Relaxed surfaces of Ba6RhPt2 (Pnnm)

Miller indices refer to the conventional cell with roughly a = 7.5 Å, b = 7.9 Å, c = 13.5 Å. A slab's termination, or an adsorbate's site, needn't be the most stable one. Unless it was free, the lattice is the bulk crystal's, which may come from another functional.

A (101) slab with H added as an adsorbate (24 Ba, 1 H, 8 Pt and 4 Rh atoms), relaxed in r2SCAN with the first 18 atoms held:
37
Lattice="7.8384 0 0 0 15.2491 0 0 0 27.5374" pbc="T T F"
Ba 1.327 6.754 6.823
Ba 2.592 14.379 6.823
Ba 6.51 1.067 7.858
Ba 5.247 8.692 7.858
Pt 3.859 5.919 8.234
Pt 0.061 13.543 8.234
Ba 2.612 3.076 8.816
Ba 1.307 10.7 8.816
Rh 3.94 0.289 9.123
Rh 7.817 7.914 9.123
Ba 6.49 5.155 9.777
Ba 5.268 12.78 9.777
Pt 7.818 2.367 10.417
Pt 3.94 9.992 10.417
Ba 2.561 7.152 10.708
Ba 1.358 14.776 10.708
Ba 5.227 1.342 11.868
Ba 6.53 8.966 11.868
Ba 1.273 3.234 13.163
Ba 2.62 10.839 13.205
Ba 5.295 5.078 14.348
Ba 6.488 12.617 14.331
Pt 3.884 2.257 14.518
Pt 0.01 9.788 14.643
Ba 1.362 7.001 15.307
Ba 2.631 14.74 15.441
Rh 3.875 11.869 15.907
Rh 0.017 4.274 15.963
Ba 6.403 1.449 16.243
Ba 5.209 9.104 16.267
Pt 7.751 13.903 16.805
Pt 3.991 6.218 16.85
Ba 2.646 3.4 17.168
Ba 1.309 11.11 17.172
H 4.19 0.375 17.544
Ba 6.575 5.437 18.226
Ba 5.169 13.243 18.189

A (101) slab with H added as an adsorbate (24 Ba, 1 H, 8 Pt and 4 Rh atoms), relaxed in r2SCAN with the first 18 atoms held:
37
Lattice="7.8384 0 0 0 15.2491 0 0 0 27.5374" pbc="T T F"
Ba 1.327 6.754 6.823
Ba 2.592 14.379 6.823
Ba 6.51 1.067 7.858
Ba 5.247 8.692 7.858
Pt 3.859 5.919 8.234
Pt 0.061 13.543 8.234
Ba 2.612 3.076 8.816
Ba 1.307 10.7 8.816
Rh 3.94 0.289 9.123
Rh 7.817 7.914 9.123
Ba 6.49 5.155 9.777
Ba 5.268 12.78 9.777
Pt 7.818 2.367 10.417
Pt 3.94 9.992 10.417
Ba 2.561 7.152 10.708
Ba 1.358 14.776 10.708
Ba 5.227 1.342 11.868
Ba 6.53 8.966 11.868
Ba 1.316 3.19 13.146
Ba 2.607 10.852 13.165
Ba 6.472 12.667 14.328
Ba 5.269 5.042 14.382
Pt 3.903 2.185 14.623
Pt 0.011 9.844 14.608
Ba 1.347 7.096 15.329
Ba 2.551 14.654 15.276
Rh 0.001 4.37 15.773
Rh 3.878 11.909 15.923
Ba 6.511 1.458 16.194
Ba 5.212 9.148 16.198
Pt 7.751 13.889 16.818
Pt 3.974 6.295 16.877
Ba 2.616 3.511 17.162
Ba 1.306 11.126 17.191
H 7.749 3.592 17.263
Ba 5.217 13.057 18.234
Ba 6.457 5.604 18.303

A (101) slab with H added as an adsorbate (24 Ba, 1 H, 8 Pt and 4 Rh atoms), relaxed in r2SCAN with the first 18 atoms held:
37
Lattice="7.8384 0 0 0 15.2491 0 0 0 27.5374" pbc="T T F"
Ba 1.327 6.754 6.823
Ba 2.592 14.379 6.823
Ba 6.51 1.067 7.858
Ba 5.247 8.692 7.858
Pt 3.859 5.919 8.234
Pt 0.061 13.543 8.234
Ba 2.612 3.076 8.816
Ba 1.307 10.7 8.816
Rh 3.94 0.289 9.123
Rh 7.817 7.914 9.123
Ba 6.49 5.155 9.777
Ba 5.268 12.78 9.777
Pt 7.818 2.367 10.417
Pt 3.94 9.992 10.417
Ba 2.561 7.152 10.708
Ba 1.358 14.776 10.708
Ba 5.227 1.342 11.868
Ba 6.53 8.966 11.868
Ba 1.314 3.233 13.141
Ba 2.614 10.796 13.18
Ba 5.246 5.01 14.341
Ba 6.471 12.6 14.342
Pt 3.872 2.153 14.607
Pt 0.014 9.782 14.644
Ba 2.53 14.627 15.24
Ba 1.339 7.01 15.305
Rh 3.92 11.857 15.844
Rh 0 4.254 15.873
Ba 6.587 1.465 16.182
Ba 5.211 9.076 16.253
Pt 3.961 6.196 16.842
Pt 0.052 13.986 16.969
Ba 2.527 3.355 17.17
Ba 1.338 11.155 17.203
H 0.935 0.106 17.533
Ba 6.484 5.355 18.218
Ba 5.277 13.115 18.173

A (101) slab with CO added as an adsorbate (24 Ba, 1 C, 1 O, 8 Pt and 4 Rh atoms), relaxed in r2SCAN with the first 18 atoms held:
38
Lattice="7.8384 0 0 0 15.2491 0 0 0 27.5374" pbc="T T F"
Ba 1.327 6.754 6.823
Ba 2.592 14.379 6.823
Ba 6.51 1.067 7.858
Ba 5.247 8.692 7.858
Pt 3.859 5.919 8.234
Pt 0.061 13.543 8.234
Ba 2.612 3.076 8.816
Ba 1.307 10.7 8.816
Rh 3.94 0.289 9.123
Rh 7.817 7.914 9.123
Ba 6.49 5.155 9.777
Ba 5.268 12.78 9.777
Pt 7.818 2.367 10.417
Pt 3.94 9.992 10.417
Ba 2.561 7.152 10.708
Ba 1.358 14.776 10.708
Ba 5.227 1.342 11.868
Ba 6.53 8.966 11.868
Ba 2.576 10.879 13.131
Ba 1.352 3.174 13.154
Ba 6.47 12.623 14.308
Ba 5.23 5.023 14.5
Pt 0.021 9.795 14.587
Pt 3.887 2.184 14.678
Ba 1.357 7.047 15.326
Ba 2.525 14.645 15.329
Rh 3.862 11.872 15.868
Rh 7.772 4.153 16.117
Ba 5.157 9.156 16.073
Ba 6.454 1.299 16.209
Pt 7.73 13.775 16.837
Pt 3.921 6.358 16.959
Ba 1.29 11.034 17.192
Ba 2.697 3.512 17.36
C 7.582 3.576 17.853
Ba 5.215 12.872 18.245
Ba 6.398 6.055 18.549
O 0.136 3.752 19.005

A (101) slab (24 Ba, 8 Pt and 4 Rh atoms), relaxed in r2SCAN with the first 18 atoms held:
36
Lattice="7.8384 0 0 0 15.2491 0 0 0 27.5374" pbc="T T F"
Ba 1.327 6.754 6.823
Ba 2.592 14.379 6.823
Ba 6.51 1.067 7.858
Ba 5.247 8.692 7.858
Pt 3.859 5.919 8.234
Pt 0.061 13.543 8.234
Ba 2.612 3.076 8.816
Ba 1.307 10.7 8.816
Rh 3.94 0.289 9.123
Rh 7.817 7.914 9.123
Ba 6.49 5.155 9.777
Ba 5.268 12.78 9.777
Pt 7.818 2.367 10.417
Pt 3.94 9.992 10.417
Ba 2.561 7.152 10.708
Ba 1.358 14.776 10.708
Ba 5.227 1.342 11.868
Ba 6.53 8.966 11.868
Ba 1.304 3.207 13.177
Ba 2.609 10.838 13.168
Ba 5.273 5.03 14.332
Ba 6.478 12.655 14.329
Pt 3.901 2.19 14.627
Pt 0.018 9.814 14.618
Ba 1.351 7.031 15.258
Ba 2.567 14.653 15.275
Rh 0.015 4.285 15.929
Rh 3.895 11.886 15.92
Ba 6.525 1.482 16.24
Ba 5.223 9.104 16.217
Pt 3.977 6.264 16.808
Pt 7.771 13.883 16.805
Ba 2.587 3.499 17.182
Ba 1.326 11.112 17.181
Ba 6.514 5.44 18.217
Ba 5.244 13.03 18.216

A (100) slab (24 Ba, 8 Pt and 4 Rh atoms), relaxed in r2SCAN:
36
Lattice="7.8384 0 0 0 13.2915 0 0 0 30.5478" pbc="T T F"
Ba 1.35 2.174 8.141
Ba 1.35 11.117 8.141
Ba 5.234 0 8.177
Rh 7.835 0 9.614
Pt 3.87 2.246 9.811
Pt 3.87 11.045 9.811
Ba 2.559 0 11.444
Ba 6.505 2.168 11.512
Ba 6.505 11.124 11.512
Ba 2.627 4.438 11.657
Ba 6.491 6.646 11.729
Ba 2.627 8.853 11.657
Rh 3.962 6.646 13.3
Pt 0.002 4.287 13.377
Pt 0.002 9.005 13.377
Ba 1.366 6.646 14.944
Ba 5.236 4.459 15.147
Ba 5.236 8.833 15.147
Ba 1.317 2.187 15.401
Ba 1.317 11.104 15.401
Ba 5.285 0 15.604
Rh 0.043 0 17.248
Pt 3.921 2.359 17.17
Pt 3.921 10.932 17.17
Ba 2.572 0 18.819
Ba 6.546 2.208 18.89
Ba 6.546 11.084 18.89
Ba 2.586 4.478 19.036
Ba 2.586 8.814 19.036
Ba 6.478 6.646 19.103
Pt 7.789 4.399 20.737
Pt 7.789 8.892 20.737
Rh 3.916 6.646 20.934
Ba 5.269 4.472 22.407
Ba 1.315 6.646 22.371
Ba 5.269 8.82 22.407

A (213) slab (48 Ba, 16 Pt and 8 Rh atoms), relaxed in r2SCAN with the first 36 atoms held:
72
Lattice="17.1457 0 0 3.9081 16.9221 0 0 0 28.1402" pbc="T T F"
Ba 5.183 0.431 12.059
Ba 8.565 3.317 12.188
Ba 5.505 14.587 12.227
Ba 19.004 11.888 12.333
Ba 12.036 6.235 12.372
Ba 15.462 9.2 12.467
Pt 3.736 9.371 12.631
Pt 12.309 9.371 12.631
Rh 7.37 12.163 12.728
Rh 15.943 12.163 12.728
Pt 11.003 14.954 12.825
Pt 19.576 14.954 12.825
Ba 16.423 15.125 12.989
Ba 15.941 1.168 13.085
Ba 12.881 12.438 13.123
Ba 9.235 9.739 13.229
Ba 2.266 4.087 13.268
Ba 5.648 6.972 13.397
Ba 5.508 10.919 14.743
Ba 1.922 8.153 14.911
Ba 8.89 13.805 14.872
Ba 15.421 5.454 15.017
Ba 12.361 16.724 15.056
Ba 11.879 2.767 15.151
Pt 8.726 2.937 15.315
Pt 17.299 2.937 15.315
Rh 3.786 5.729 15.412
Rh 12.359 5.729 15.412
Pt 7.42 8.521 15.509
Pt 15.993 8.521 15.509
Ba 12.84 8.691 15.673
Ba 9.298 6.004 15.807
Ba 16.266 11.656 15.769
Ba 5.651 3.305 15.913
Ba 19.737 14.575 15.952
Ba 2.065 0.539 16.081
Ba 5.51 0.094 8.01
Ba 9.018 3.012 8.231
Ba 1.562 1.429 9.584
Ba 5.042 4.159 9.568
Rh 7.041 1.828 9.826
Ba 15.586 12.735 9.799
Ba 19.094 15.602 9.783
Pt 16 15.747 10.035
Pt 7.418 15.886 10.003
Pt 2.105 4.499 10.247
Ba 16.151 4.486 10.243
Rh 15.833 1.717 10.322
Pt 10.788 4.137 10.306
Ba 12.694 1.869 10.425
Ba 2.337 7.589 10.479
Ba 12.878 16.202 10.594
Ba 5.775 10.579 10.667
Ba 9.246 13.43 10.712
Ba 1.91 4.462 17.428
Ba 15.423 1.69 17.546
Ba 5.381 7.313 17.473
Ba 8.819 10.302 17.661
Ba 15.608 16.023 17.715
Pt 17.514 13.755 17.834
Rh 12.468 16.174 17.818
Pt 9.051 13.393 17.893
Ba 12.151 13.405 17.898
Pt 3.739 2.006 18.137
Pt 12.302 2.145 18.105
Ba 12.715 5.157 18.341
Rh 4.115 16.064 18.314
Ba 9.208 2.29 18.357
Ba 6.114 13.733 18.573
Ba 9.594 16.462 18.556
Ba 19.284 14.88 19.909
Ba 1.738 0.875 20.13

A (102) slab (36 Ba, 12 Pt and 6 Rh atoms), relaxed in r2SCAN:
54
Lattice="7.8384 0 0 0 20.0038 0 0 0 33.8292" pbc="T T F"
Ba 1.394 3.271 8.036
Pt 3.97 2.241 9.034
Ba 5.309 4.822 9.723
Ba 6.377 0.755 10.031
Rh 0.001 3.304 10.531
Ba 2.576 10.062 10.514
Ba 1.317 6.046 11.39
Pt 0.005 8.87 11.594
Ba 2.59 2.114 11.744
Ba 6.475 11.619 12.106
Pt 3.973 4.87 12.585
Ba 5.257 7.701 12.949
Ba 1.348 17.44 12.896
Rh 3.912 10.478 13.078
Ba 6.527 3.308 13.537
Ba 2.584 13.24 13.655
Pt 3.85 16.082 14.01
Ba 1.332 9.279 14.332
Ba 5.275 18.832 14.543
Pt 7.792 12.047 14.944
Ba 6.497 14.902 15.217
Ba 2.636 4.698 15.428
Rh 0.016 17.656 15.533
Ba 5.195 10.635 16.011
Ba 1.345 0.44 16.062
Pt 0.014 3.272 16.4
Ba 2.571 16.475 16.75
Ba 6.49 6.056 17.079
Pt 3.933 19.259 17.429
Ba 5.264 2.087 17.767
Ba 1.276 11.896 17.818
Rh 3.935 4.875 18.297
Ba 6.556 17.833 18.401
Ba 2.578 7.629 18.612
Pt 3.873 10.484 18.885
Ba 1.356 3.699 19.287
Ba 5.252 13.252 19.497
Pt 7.769 6.449 19.819
Ba 6.503 9.291 20.175
Ba 2.608 19.224 20.292
Rh 7.831 12.053 20.751
Ba 5.267 5.091 20.933
Ba 1.338 14.831 20.881
Pt 0.054 17.661 21.244
Ba 2.556 10.912 21.723
Ba 6.509 0.413 22.085
Pt 3.924 13.662 22.235
Ba 5.237 16.485 22.44
Ba 6.495 12.469 23.315
Rh 3.92 19.227 23.298
Ba 2.458 1.772 23.798
Ba 1.39 17.709 24.106
Pt 0.051 0.287 24.795
Ba 5.313 19.261 25.793
